Relaxed crystal structures

GdNbO4 (I41/a), relaxed in r2SCAN:
{"group": "I4_1/a", "origin": 2, "cell": {"a": 5.25, "c": 11.135}, "sites": [["Gd", "4a", 0, 0.25, 0.125], ["Nb", "4b", 0, 0.25, 0.625], ["O", "16f", 0.1733, -0.0019, 0.2862]]}
